Relaxed structures from a DFT study of a free-standing 0.8 nm diameter [100] nanowire of MoSi2 (I4/mmm); 12 atoms per repeat

They can include metastable forms, forms that only their symmetry keeps from distorting, and reference structures, such as a clean host or a free molecule. Many lattices were held, and may come from another functional.

A wire (4 Mo and 8 Si atoms), relaxed in PBEsol:
12
Lattice="3.2033 0 0 0 18.2 0 0 -9.1 15.7617" pbc="T F F"
Si 1.602 6.025 4.986
Si 1.602 2.504 5.083
Mo 0 4.415 6.11
Mo 0 7.381 6.276
Si 1.602 2.56 7.392
Si 1.602 5.92 7.481
Si 0 4.257 8.631
Si 0 7.383 8.744
Si 0 1.247 8.795
Mo 1.602 2.785 9.949
Mo 1.602 5.829 9.976
Si 0 4.296 11.146

A wire (4 Mo and 8 Si atoms), relaxed in r2SCAN:
12
Lattice="3.2033 0 0 0 18.2 0 0 -9.1 15.7617" pbc="T F F"
Si 1.602 6.054 4.99
Si 1.602 2.45 5.115
Mo 0 4.429 6.1
Mo 0 7.411 6.276
Si 1.602 2.533 7.401
Si 1.602 5.947 7.484
Si 0 4.261 8.621
Si 0 7.394 8.744
Si 0 1.221 8.791
Mo 1.602 2.767 9.938
Mo 1.602 5.841 9.981
Si 0 4.292 11.129
